Relaxed structures from a DFT study of H at the Σ7 (0001) twist grain boundary in hcp Ru

They can include metastable forms and reference structures, such as a clean host or a free molecule. Learned potentials proposed many of the starting structures, and made any amorphous part.

A periodic cell (HRu252), relaxed in r2SCAN with the first 42 atoms held:
253
Lattice="12.3917 0 0 -6.1959 10.7316 0 0 0 25.8435" pbc="T T T"
Ru 8.261 0 1.094
Ru 2.065 3.577 1.094
Ru -4.131 7.154 1.094
Ru 5.596 0.525 1.155
Ru 2.943 1.006 1.155
Ru 0.365 1.547 1.186
Ru 10.049 2.046 1.155
Ru 7.354 2.487 1.186
Ru 4.674 3.119 1.186
Ru -0.6 4.102 1.155
Ru 9.139 4.584 1.155
Ru 6.561 5.124 1.186
Ru 3.853 5.623 1.155
Ru 1.158 6.065 1.186
Ru -1.523 6.697 1.186
Ru 5.596 7.679 1.155
Ru 2.943 8.161 1.155
Ru 0.365 8.702 1.186
Ru -2.343 9.2 1.155
Ru -5.039 9.642 1.186
Ru 4.674 10.274 1.186
Ru 4.131 0 24.749
Ru 6.796 0.525 24.688
Ru 9.449 1.006 24.688
Ru -0.365 1.547 24.658
Ru 2.343 2.046 24.688
Ru 5.038 2.487 24.658
Ru 7.718 3.119 24.658
Ru -2.065 3.577 24.749
Ru 0.6 4.102 24.688
Ru 3.253 4.584 24.688
Ru 5.831 5.124 24.658
Ru 8.539 5.623 24.688
Ru -1.158 6.065 24.658
Ru 1.522 6.697 24.658
Ru 4.131 7.154 24.749
Ru 6.796 7.679 24.688
Ru -2.943 8.161 24.688
Ru -0.365 8.702 24.658
Ru 2.343 9.2 24.688
Ru 5.038 9.642 24.658
Ru -4.674 10.274 24.658
Ru 4.13 0.001 3.298
Ru 1.486 0.495 3.255
Ru 11.221 1.04 3.254
Ru 8.564 1.528 3.256
Ru 5.881 2.044 3.254
Ru 3.236 2.552 3.255
Ru 0.591 3.076 3.256
Ru -2.065 3.578 3.298
Ru 7.682 4.072 3.254
Ru 5.025 4.617 3.254
Ru 2.368 5.105 3.256
Ru -0.315 5.621 3.254
Ru -2.96 6.129 3.255
Ru 6.787 6.653 3.256
Ru 4.13 7.155 3.298
Ru 1.486 7.649 3.254
Ru -1.171 8.195 3.255
Ru -3.828 8.682 3.255
Ru 5.881 9.198 3.254
Ru 3.236 9.706 3.256
Ru 0.591 10.231 3.256
Ru 8.262 0 5.363
Ru 5.606 0.509 5.381
Ru 2.954 1.022 5.38
Ru 0.302 1.533 5.392
Ru 10.031 2.046 5.38
Ru 7.374 2.549 5.391
Ru 4.718 3.072 5.391
Ru 2.067 3.578 5.364
Ru -0.59 4.087 5.38
Ru 9.15 4.6 5.38
Ru 6.499 5.111 5.391
Ru 3.835 5.625 5.38
Ru 1.178 6.127 5.391
Ru -1.478 6.65 5.39
Ru -4.129 7.155 5.363
Ru 5.606 7.664 5.379
Ru 2.954 8.177 5.38
Ru 0.303 8.688 5.391
Ru -2.36 9.201 5.381
Ru -5.018 9.704 5.391
Ru 4.718 10.226 5.392
Ru 1.478 0.502 7.529
Ru 11.215 1.028 7.527
Ru 8.559 1.532 7.541
Ru 5.896 2.045 7.526
Ru 3.247 2.557 7.535
Ru 0.588 3.072 7.537
Ru 7.675 4.083 7.529
Ru 5.02 4.607 7.526
Ru 2.362 5.111 7.536
Ru -0.303 5.624 7.527
Ru -2.952 6.132 7.54
Ru 6.787 6.646 7.539
Ru 1.479 7.661 7.529
Ru -1.177 8.183 7.529
Ru -3.835 8.685 7.54
Ru 5.894 9.198 7.528
Ru 3.244 9.71 7.541
Ru 0.592 10.224 7.541
Ru 4.132 0 7.555
Ru -2.066 3.579 7.556
Ru 4.131 7.155 7.557
Ru 8.264 0.001 9.623
Ru 2.072 3.6 9.606
Ru -4.128 7.152 9.621
Ru 5.606 0.501 9.665
Ru 2.98 1.01 9.655
Ru 0.292 1.528 9.655
Ru 10.026 2.049 9.665
Ru 7.369 2.538 9.666
Ru 4.719 3.086 9.659
Ru -0.597 4.087 9.661
Ru 9.154 4.602 9.665
Ru 6.512 5.114 9.665
Ru 3.827 5.629 9.664
Ru 1.173 6.117 9.666
Ru -1.485 6.66 9.665
Ru 5.606 7.655 9.664
Ru 2.96 8.18 9.665
Ru 0.316 8.691 9.666
Ru -2.364 9.206 9.664
Ru -5.026 9.684 9.663
Ru 4.711 10.238 9.667
H 1.787 2.034 10.861
Ru 11.221 1.081 11.742
Ru 5.838 2.032 11.731
Ru 7.713 4.038 11.735
Ru 5.039 4.668 11.73
Ru -0.365 5.615 11.735
Ru 1.52 7.617 11.735
Ru -1.157 8.248 11.736
Ru 5.832 9.183 11.733
Ru 1.517 0.4 11.783
Ru 8.544 1.534 11.768
Ru 3.303 2.603 11.802
Ru 0.561 3.096 11.799
Ru -2.063 3.578 11.829
Ru 2.343 5.122 11.771
Ru -2.941 6.143 11.766
Ru 6.8 6.629 11.768
Ru 4.13 7.152 11.826
Ru -3.849 8.676 11.759
Ru 3.256 9.725 11.765
Ru 0.601 10.21 11.768
Ru -2.052 10.722 11.836
Ru 2.066 3.577 14.026
Ru 8.26 7.15 14.017
Ru 2.064 10.729 14.017
Ru 10.869 0.458 14.114
Ru 1.147 1.093 14.122
Ru 3.853 1.527 14.089
Ru 6.558 2.027 14.106
Ru 9.138 2.57 14.081
Ru -0.609 3.046 14.093
Ru 4.671 4.032 14.111
Ru 7.35 4.664 14.11
Ru -2.345 5.108 14.08
Ru 0.362 5.602 14.111
Ru 2.943 6.149 14.081
Ru 5.593 6.625 14.077
Ru -1.525 7.609 14.107
Ru 1.154 8.24 14.109
Ru 3.852 8.685 14.078
Ru 6.557 9.184 14.109
Ru -3.253 9.724 14.077
Ru -0.601 10.201 14.08
Ru 6.786 0.5 16.179
Ru 9.43 1.025 16.181
Ru -0.318 1.533 16.186
Ru 2.368 2.05 16.184
Ru 5.025 2.537 16.179
Ru 7.679 3.081 16.178
Ru 10.322 3.578 16.226
Ru 0.589 4.077 16.185
Ru 3.236 4.603 16.181
Ru 5.881 5.111 16.18
Ru 8.562 5.627 16.179
Ru -1.173 6.114 16.178
Ru 1.485 6.658 16.178
Ru 4.13 7.154 16.221
Ru 6.786 7.655 16.178
Ru -2.961 8.179 16.179
Ru -0.316 8.686 16.179
Ru 2.367 9.203 16.178
Ru 5.024 9.69 16.179
Ru -4.711 10.236 16.179
Ru -2.066 10.727 16.224
Ru 10.91 0.503 18.316
Ru 1.176 1.026 18.318
Ru 3.833 1.529 18.306
Ru 6.496 2.042 18.316
Ru 9.146 2.553 18.305
Ru -0.594 3.067 18.308
Ru 2.064 3.577 18.289
Ru 4.716 4.081 18.316
Ru 7.371 4.603 18.316
Ru -2.364 5.108 18.306
Ru 0.299 5.62 18.316
Ru 2.951 6.131 18.304
Ru 5.603 6.644 18.304
Ru 8.259 7.153 18.288
Ru -1.481 7.658 18.315
Ru 1.175 8.181 18.315
Ru 3.832 8.684 18.304
Ru 6.496 9.197 18.316
Ru -3.245 9.707 18.305
Ru -0.592 10.221 18.305
Ru 2.063 10.73 18.288
Ru 4.13 -0.001 20.481
Ru 6.786 0.508 20.464
Ru 9.438 1.022 20.465
Ru -0.302 1.533 20.454
Ru 2.361 2.046 20.464
Ru 5.018 2.549 20.453
Ru 7.674 3.071 20.453
Ru 10.325 3.577 20.481
Ru 0.591 4.086 20.464
Ru 3.242 4.6 20.465
Ru 5.894 5.11 20.453
Ru 8.557 5.623 20.464
Ru -1.178 6.126 20.453
Ru 1.478 6.649 20.453
Ru 4.13 7.154 20.48
Ru 6.786 7.663 20.464
Ru -2.954 8.176 20.464
Ru -0.302 8.687 20.453
Ru 2.361 9.2 20.464
Ru 5.018 9.703 20.453
Ru -4.718 10.225 20.453
Ru 8.26 -0.001 22.547
Ru 2.064 3.576 22.547
Ru 8.26 7.153 22.547
Ru 10.905 0.493 22.59
Ru 1.17 1.038 22.59
Ru 3.826 1.526 22.588
Ru 6.509 2.042 22.589
Ru 9.154 2.55 22.589
Ru -0.593 3.075 22.589
Ru 4.709 4.071 22.589
Ru 7.366 4.615 22.59
Ru -2.37 5.103 22.589
Ru 0.313 5.62 22.59
Ru 2.958 6.128 22.589
Ru 5.603 6.652 22.588
Ru -1.487 7.648 22.59
Ru 1.17 8.193 22.59
Ru 3.826 8.68 22.589
Ru 6.509 9.197 22.59
Ru -3.238 9.705 22.588
Ru -0.593 10.23 22.588

A periodic cell (HRu252), relaxed in r2SCAN with the first 42 atoms held:
253
Lattice="12.3917 0 0 -6.1959 10.7316 0 0 0 25.8435" pbc="T T T"
Ru 8.261 0 1.094
Ru 2.065 3.577 1.094
Ru -4.131 7.154 1.094
Ru 5.596 0.525 1.155
Ru 2.943 1.006 1.155
Ru 0.365 1.547 1.186
Ru 10.049 2.046 1.155
Ru 7.354 2.487 1.186
Ru 4.674 3.119 1.186
Ru -0.6 4.102 1.155
Ru 9.139 4.584 1.155
Ru 6.561 5.124 1.186
Ru 3.853 5.623 1.155
Ru 1.158 6.065 1.186
Ru -1.523 6.697 1.186
Ru 5.596 7.679 1.155
Ru 2.943 8.161 1.155
Ru 0.365 8.702 1.186
Ru -2.343 9.2 1.155
Ru -5.039 9.642 1.186
Ru 4.674 10.274 1.186
Ru 4.131 0 24.749
Ru 6.796 0.525 24.688
Ru 9.449 1.006 24.688
Ru -0.365 1.547 24.658
Ru 2.343 2.046 24.688
Ru 5.038 2.487 24.658
Ru 7.718 3.119 24.658
Ru -2.065 3.577 24.749
Ru 0.6 4.102 24.688
Ru 3.253 4.584 24.688
Ru 5.831 5.124 24.658
Ru 8.539 5.623 24.688
Ru -1.158 6.065 24.658
Ru 1.522 6.697 24.658
Ru 4.131 7.154 24.749
Ru 6.796 7.679 24.688
Ru -2.943 8.161 24.688
Ru -0.365 8.702 24.658
Ru 2.343 9.2 24.688
Ru 5.038 9.642 24.658
Ru -4.674 10.274 24.658
Ru 4.13 0.001 3.298
Ru 1.485 0.495 3.254
Ru 11.22 1.04 3.255
Ru 8.563 1.527 3.256
Ru 5.88 2.044 3.254
Ru 3.235 2.552 3.256
Ru 0.59 3.076 3.256
Ru -2.066 3.578 3.298
Ru 7.681 4.072 3.254
Ru 5.024 4.617 3.254
Ru 2.367 5.105 3.256
Ru -0.316 5.621 3.254
Ru -2.96 6.129 3.256
Ru 6.787 6.654 3.256
Ru 4.13 7.155 3.298
Ru 1.485 7.649 3.254
Ru -1.172 8.195 3.255
Ru -3.829 8.682 3.256
Ru 5.88 9.199 3.255
Ru 3.235 9.706 3.256
Ru 0.59 10.231 3.256
Ru 8.261 0.001 5.363
Ru 5.604 0.509 5.38
Ru 2.952 1.023 5.38
Ru 0.301 1.534 5.392
Ru 10.03 2.047 5.38
Ru 7.373 2.549 5.39
Ru 4.716 3.072 5.39
Ru 2.064 3.578 5.363
Ru -0.591 4.087 5.38
Ru 9.149 4.601 5.38
Ru 6.497 5.112 5.39
Ru 3.833 5.625 5.38
Ru 1.176 6.127 5.391
Ru -1.479 6.65 5.391
Ru -4.131 7.155 5.363
Ru 5.604 7.664 5.38
Ru 2.952 8.177 5.38
Ru 0.301 8.688 5.392
Ru -2.362 9.201 5.38
Ru -5.019 9.704 5.392
Ru 4.716 10.227 5.391
Ru 1.476 0.507 7.529
Ru 11.212 1.029 7.529
Ru 8.556 1.531 7.539
Ru 5.891 2.045 7.525
Ru 3.24 2.556 7.539
Ru 0.588 3.07 7.541
Ru 7.673 4.083 7.526
Ru 5.016 4.607 7.525
Ru 2.359 5.109 7.54
Ru -0.304 5.623 7.53
Ru -2.955 6.134 7.54
Ru 6.785 6.648 7.539
Ru 1.476 7.661 7.53
Ru -1.179 8.184 7.53
Ru -3.836 8.687 7.541
Ru 5.892 9.2 7.529
Ru 3.241 9.71 7.541
Ru 0.589 10.223 7.54
Ru 4.127 0.001 7.556
Ru -2.066 3.578 7.556
Ru 4.128 7.157 7.556
Ru 8.26 0.002 9.623
Ru 2.063 3.578 9.623
Ru -4.133 7.156 9.623
Ru 5.602 0.502 9.662
Ru 2.958 1.027 9.665
Ru 0.313 1.535 9.668
Ru 10.022 2.051 9.664
Ru 7.365 2.536 9.658
Ru 4.706 3.085 9.658
Ru -0.593 4.08 9.666
Ru 9.156 4.604 9.662
Ru 6.51 5.114 9.658
Ru 3.825 5.63 9.661
Ru 1.168 6.116 9.667
Ru -1.487 6.662 9.668
Ru 5.603 7.657 9.665
Ru 2.958 8.182 9.665
Ru 0.313 8.689 9.668
Ru -2.371 9.205 9.665
Ru -5.027 9.693 9.667
Ru 4.708 10.239 9.667
Ru 1.52 0.46 11.735
Ru 11.23 1.091 11.736
Ru 5.827 2.031 11.72
Ru 7.717 4.037 11.719
Ru 5.034 4.67 11.719
Ru -0.368 5.61 11.739
Ru 1.52 7.614 11.736
Ru -1.161 8.246 11.737
Ru 5.828 9.186 11.737
Ru 4.13 0 11.825
Ru 8.532 1.532 11.769
Ru 3.252 2.575 11.768
Ru 0.597 3.053 11.767
Ru -2.067 3.581 11.825
Ru 2.341 5.111 11.766
Ru -2.945 6.147 11.765
Ru 6.796 6.629 11.769
Ru 4.126 7.155 11.825
Ru -3.857 8.688 11.768
Ru 3.252 9.726 11.767
Ru 0.596 10.21 11.766
Ru 2.059 3.576 14.019
Ru -4.126 7.16 14.019
Ru 2.071 10.724 14.019
Ru 10.873 0.453 14.109
Ru 1.157 1.087 14.11
Ru 3.843 1.519 14.075
Ru 6.582 1.977 14.067
Ru 9.157 2.563 14.076
Ru -0.604 3.047 14.079
Ru 4.623 4.042 14.068
Ru 7.389 4.705 14.069
Ru -2.335 5.107 14.08
Ru 0.368 5.607 14.108
Ru 2.943 6.151 14.081
Ru 5.593 6.642 14.075
Ru -1.518 7.608 14.109
Ru 1.157 8.241 14.109
Ru 3.86 8.681 14.078
Ru 6.565 9.184 14.108
Ru -3.25 9.729 14.079
Ru -0.602 10.199 14.08
H 6.197 3.575 14.975
Ru 4.132 -0.001 16.222
Ru 6.79 0.491 16.182
Ru 9.436 1.023 16.179
Ru -0.314 1.532 16.178
Ru 2.369 2.049 16.179
Ru 5.008 2.52 16.187
Ru 7.707 3.073 16.187
Ru -2.063 3.576 16.222
Ru 0.592 4.077 16.179
Ru 3.231 4.605 16.181
Ru 5.879 5.134 16.188
Ru 8.574 5.631 16.182
Ru -1.166 6.114 16.179
Ru 1.487 6.66 16.179
Ru 4.133 7.154 16.222
Ru 6.79 7.656 16.179
Ru -2.956 8.18 16.178
Ru -0.313 8.685 16.18
Ru 2.371 9.202 16.179
Ru 5.029 9.69 16.178
Ru -4.708 10.237 16.178
Ru 10.914 0.503 18.315
Ru 1.177 1.027 18.315
Ru 3.834 1.53 18.305
Ru 6.499 2.039 18.317
Ru 9.15 2.552 18.305
Ru -0.591 3.066 18.304
Ru 2.065 3.577 18.288
Ru 4.714 4.082 18.317
Ru 7.377 4.606 18.317
Ru -2.36 5.108 18.306
Ru 0.302 5.62 18.316
Ru 2.953 6.13 18.305
Ru 5.606 6.644 18.305
Ru -4.128 7.154 18.287
Ru -1.478 7.658 18.316
Ru 1.178 8.18 18.316
Ru 3.835 8.684 18.304
Ru 6.5 9.197 18.315
Ru -3.242 9.708 18.303
Ru -0.59 10.22 18.306
Ru 2.066 10.729 18.287
Ru 4.131 -0.001 20.48
Ru 6.788 0.508 20.463
Ru 9.44 1.022 20.464
Ru -0.301 1.532 20.453
Ru 2.362 2.045 20.463
Ru 5.019 2.548 20.452
Ru 7.677 3.071 20.452
Ru -2.064 3.576 20.48
Ru 0.592 4.085 20.463
Ru 3.244 4.599 20.464
Ru 5.895 5.111 20.452
Ru 8.559 5.623 20.463
Ru -1.176 6.126 20.453
Ru 1.48 6.648 20.453
Ru 4.132 7.154 20.48
Ru 6.788 7.663 20.463
Ru -2.952 8.177 20.464
Ru -0.301 8.687 20.453
Ru 2.363 9.2 20.464
Ru 5.02 9.703 20.453
Ru -4.716 10.226 20.453
Ru 8.261 -0.001 22.547
Ru 2.065 3.576 22.547
Ru -4.131 7.153 22.547
Ru 10.906 0.494 22.589
Ru 1.171 1.038 22.59
Ru 3.827 1.526 22.589
Ru 6.51 2.043 22.589
Ru 9.155 2.55 22.589
Ru -0.592 3.075 22.588
Ru 4.71 4.071 22.589
Ru 7.366 4.615 22.59
Ru -2.369 5.103 22.589
Ru 0.314 5.62 22.59
Ru 2.959 6.127 22.589
Ru 5.605 6.652 22.589
Ru -1.486 7.648 22.59
Ru 1.171 8.193 22.59
Ru 3.827 8.68 22.588
Ru 6.51 9.197 22.59
Ru -3.237 9.705 22.589
Ru -0.591 10.23 22.588

A periodic cell (HRu252), relaxed in r2SCAN with the first 42 atoms held:
253
Lattice="12.3917 0 0 -6.1959 10.7316 0 0 0 25.8435" pbc="T T T"
Ru 8.261 0 1.094
Ru 2.065 3.577 1.094
Ru -4.131 7.154 1.094
Ru 5.596 0.525 1.155
Ru 2.943 1.006 1.155
Ru 0.365 1.547 1.186
Ru 10.049 2.046 1.155
Ru 7.354 2.487 1.186
Ru 4.674 3.119 1.186
Ru -0.6 4.102 1.155
Ru 9.139 4.584 1.155
Ru 6.561 5.124 1.186
Ru 3.853 5.623 1.155
Ru 1.158 6.065 1.186
Ru -1.523 6.697 1.186
Ru 5.596 7.679 1.155
Ru 2.943 8.161 1.155
Ru 0.365 8.702 1.186
Ru -2.343 9.2 1.155
Ru -5.039 9.642 1.186
Ru 4.674 10.274 1.186
Ru 4.131 0 24.749
Ru 6.796 0.525 24.688
Ru 9.449 1.006 24.688
Ru -0.365 1.547 24.658
Ru 2.343 2.046 24.688
Ru 5.038 2.487 24.658
Ru 7.718 3.119 24.658
Ru -2.065 3.577 24.749
Ru 0.6 4.102 24.688
Ru 3.253 4.584 24.688
Ru 5.831 5.124 24.658
Ru 8.539 5.623 24.688
Ru -1.158 6.065 24.658
Ru 1.522 6.697 24.658
Ru 4.131 7.154 24.749
Ru 6.796 7.679 24.688
Ru -2.943 8.161 24.688
Ru -0.365 8.702 24.658
Ru 2.343 9.2 24.688
Ru 5.038 9.642 24.658
Ru -4.674 10.274 24.658
Ru 4.131 0.001 3.298
Ru 1.487 0.496 3.254
Ru 11.221 1.041 3.254
Ru 8.565 1.528 3.256
Ru 5.882 2.045 3.255
Ru 3.237 2.552 3.256
Ru 0.592 3.077 3.255
Ru -2.065 3.578 3.299
Ru 7.683 4.072 3.254
Ru 5.025 4.618 3.254
Ru 2.368 5.106 3.255
Ru -0.314 5.622 3.254
Ru -2.959 6.13 3.256
Ru 6.788 6.654 3.255
Ru 4.131 7.156 3.298
Ru 1.487 7.65 3.254
Ru -1.171 8.195 3.254
Ru -3.828 8.683 3.255
Ru 5.882 9.199 3.254
Ru 3.237 9.707 3.255
Ru 0.592 10.232 3.256
Ru 8.264 0.002 5.363
Ru 5.607 0.511 5.38
Ru 2.956 1.024 5.38
Ru 0.305 1.535 5.391
Ru 10.033 2.048 5.381
Ru 7.375 2.551 5.391
Ru 4.72 3.074 5.39
Ru 2.068 3.579 5.362
Ru -0.587 4.087 5.379
Ru 9.15 4.601 5.38
Ru 6.5 5.112 5.391
Ru 3.837 5.625 5.379
Ru 1.18 6.129 5.391
Ru -1.476 6.653 5.39
Ru -4.128 7.157 5.364
Ru 5.607 7.665 5.379
Ru 2.956 8.179 5.379
Ru 0.304 8.69 5.39
Ru -2.359 9.203 5.38
Ru -5.016 9.705 5.391
Ru 4.72 10.228 5.39
Ru 1.482 0.509 7.53
Ru 11.218 1.029 7.527
Ru 8.56 1.532 7.539
Ru 5.897 2.046 7.529
Ru 3.247 2.558 7.54
Ru 0.596 3.07 7.536
Ru 7.674 4.084 7.525
Ru 5.021 4.608 7.529
Ru 2.366 5.112 7.538
Ru -0.296 5.627 7.523
Ru -2.953 6.14 7.535
Ru 6.788 6.65 7.539
Ru 1.483 7.665 7.527
Ru -1.174 8.187 7.527
Ru -3.832 8.689 7.539
Ru 5.897 9.201 7.529
Ru 3.246 9.713 7.54
Ru 0.594 10.226 7.541
Ru 4.133 0.003 7.558
Ru -2.063 3.576 7.553
Ru 4.133 7.158 7.557
Ru 8.266 0.004 9.623
Ru 2.071 3.58 9.621
Ru -0.564 4.067 9.646
Ru 9.13 4.596 9.645
Ru -4.13 7.163 9.62
Ru 5.608 0.505 9.666
Ru 2.965 1.032 9.664
Ru 0.322 1.539 9.665
Ru 10.03 2.046 9.662
Ru 7.371 2.541 9.666
Ru 4.717 3.087 9.666
Ru 6.515 5.114 9.666
Ru 3.834 5.631 9.665
Ru 1.186 6.123 9.657
Ru -1.476 6.687 9.652
Ru 5.608 7.659 9.666
Ru 2.966 8.187 9.664
Ru 0.318 8.694 9.665
Ru -2.364 9.209 9.668
Ru -5.02 9.696 9.667
Ru 4.717 10.239 9.666
H -1.797 5.076 10.785
Ru 1.525 0.469 11.734
Ru 11.242 1.089 11.734
Ru 5.837 2.036 11.737
Ru 7.705 4.037 11.743
Ru 5.047 4.674 11.736
Ru 1.529 7.619 11.73
Ru -1.15 8.262 11.741
Ru 5.836 9.186 11.738
Ru 4.134 0.005 11.827
Ru 8.551 1.538 11.765
Ru 3.26 2.579 11.767
Ru 0.612 3.049 11.775
Ru 2.349 5.115 11.762
Ru -0.293 5.641 11.759
Ru -2.966 6.192 11.803
Ru 6.803 6.633 11.766
Ru 4.129 7.158 11.828
Ru -3.854 8.691 11.768
Ru 3.26 9.734 11.768
Ru 0.602 10.21 11.766
Ru 10.318 3.525 11.866
Ru 2.061 3.572 14.019
Ru 8.255 7.155 14.027
Ru 2.062 10.729 14.016
Ru 10.865 0.453 14.108
Ru 1.151 1.083 14.111
Ru 3.847 1.529 14.078
Ru 6.555 2.025 14.113
Ru 9.129 2.564 14.089
Ru -0.603 3.048 14.077
Ru 4.669 4.029 14.107
Ru 7.346 4.659 14.112
Ru -2.351 5.104 14.095
Ru 0.351 5.602 14.133
Ru 2.936 6.146 14.078
Ru 5.587 6.625 14.077
Ru -1.531 7.597 14.107
Ru 1.152 8.233 14.109
Ru 3.848 8.682 14.079
Ru 6.556 9.18 14.111
Ru -3.256 9.724 14.08
Ru -0.606 10.2 14.076
Ru 6.783 0.496 16.179
Ru 9.429 1.021 16.181
Ru -0.32 1.53 16.179
Ru 2.364 2.047 16.178
Ru 5.021 2.535 16.178
Ru 7.675 3.08 16.183
Ru 10.322 3.572 16.226
Ru 0.589 4.071 16.189
Ru 3.233 4.6 16.179
Ru 5.876 5.109 16.179
Ru 8.558 5.625 16.183
Ru -1.176 6.111 16.186
Ru 1.483 6.657 16.183
Ru 4.126 7.151 16.221
Ru 6.78 7.653 16.184
Ru -2.963 8.178 16.179
Ru -0.319 8.684 16.178
Ru 2.363 9.201 16.177
Ru 5.021 9.69 16.178
Ru -4.713 10.233 16.179
Ru -2.068 10.728 16.22
Ru 10.909 0.502 18.317
Ru 1.173 1.024 18.315
Ru 3.83 1.527 18.304
Ru 6.493 2.04 18.316
Ru 9.144 2.551 18.306
Ru -0.595 3.064 18.307
Ru 2.064 3.574 18.289
Ru 4.713 4.079 18.315
Ru 7.368 4.602 18.318
Ru -2.367 5.104 18.309
Ru 0.298 5.617 18.319
Ru 2.95 6.128 18.305
Ru 5.6 6.642 18.306
Ru 8.257 7.153 18.289
Ru -1.483 7.658 18.316
Ru 1.173 8.18 18.316
Ru 3.83 8.682 18.304
Ru 6.494 9.196 18.316
Ru -3.246 9.707 18.305
Ru -0.595 10.219 18.304
Ru 2.061 10.728 18.288
Ru 6.785 0.507 20.464
Ru 9.437 1.021 20.465
Ru -0.304 1.531 20.454
Ru 2.36 2.044 20.464
Ru 5.016 2.548 20.453
Ru 7.672 3.07 20.454
Ru 10.324 3.575 20.482
Ru 0.59 4.084 20.465
Ru 3.241 4.598 20.465
Ru 5.892 5.109 20.454
Ru 8.555 5.622 20.464
Ru -1.179 6.125 20.454
Ru 1.477 6.648 20.453
Ru 4.129 7.153 20.481
Ru 6.785 7.662 20.464
Ru -2.955 8.176 20.464
Ru -0.304 8.686 20.454
Ru 2.36 9.199 20.464
Ru 5.017 9.702 20.453
Ru -4.719 10.225 20.453
Ru -2.067 10.73 20.48
Ru 2.064 3.576 22.547
Ru 8.259 7.153 22.547
Ru 2.063 10.73 22.547
Ru 10.904 0.493 22.59
Ru 1.169 1.038 22.59
Ru 3.826 1.525 22.588
Ru 6.508 2.042 22.59
Ru 9.153 2.55 22.589
Ru -0.593 3.074 22.588
Ru 4.709 4.07 22.59
Ru 7.365 4.615 22.59
Ru -2.37 5.103 22.589
Ru 0.313 5.619 22.59
Ru 2.958 6.127 22.589
Ru 5.603 6.652 22.588
Ru -1.487 7.648 22.59
Ru 1.169 8.192 22.59
Ru 3.826 8.68 22.589
Ru 6.509 9.196 22.59
Ru -3.239 9.704 22.589
Ru -0.593 10.229 22.588
